Relaxed surfaces of W4Se11In3 (P-3)

Miller indices refer to the conventional cell with roughly a = 6.7 Å, c = 22.2 Å. A slab's termination, or an adsorbate's site, needn't be the most stable one. Unless it was free, the lattice is the bulk crystal's, which may come from another functional.

A (0001) slab (6 In, 22 Se and 8 W atoms), relaxed in r2SCAN+rVV10:
36
Lattice="6.676 0 0 -3.338 5.7816 0 0 0 33.8098" pbc="T T F"
Se 1.666 0.967 7.37
Se 5.005 0.96 7.37
Se 0 3.854 7.37
Se 3.342 3.855 7.37
W -0.005 1.929 9.023
W 3.338 1.927 9.021
W -1.665 4.822 9.023
W 1.67 4.813 9.023
Se 1.664 0.972 10.671
Se 5.002 0.955 10.671
Se 0 3.854 10.68
Se 3.347 3.854 10.671
Se -1.092 1.943 14.154
Se 2.201 3.864 14.154
Se -1.109 5.756 14.154
In 0 0 15.513
In 3.338 1.927 15.478
In 0 3.854 15.555
In 0 0 18.297
In 3.338 1.927 18.255
In 0 3.854 18.332
Se 4.447 0.026 19.656
Se 1.137 1.917 19.656
Se 4.43 3.838 19.656
Se -0.009 1.927 23.138
Se 3.338 1.927 23.13
Se -1.664 4.826 23.138
Se 1.674 4.81 23.138
W 1.668 0.968 24.787
W 5.003 0.96 24.787
W 0 3.854 24.789
W 3.343 3.853 24.787
Se -0.004 1.927 26.44
Se 3.338 1.927 26.439
Se -1.667 4.822 26.44
Se 1.671 4.815 26.44
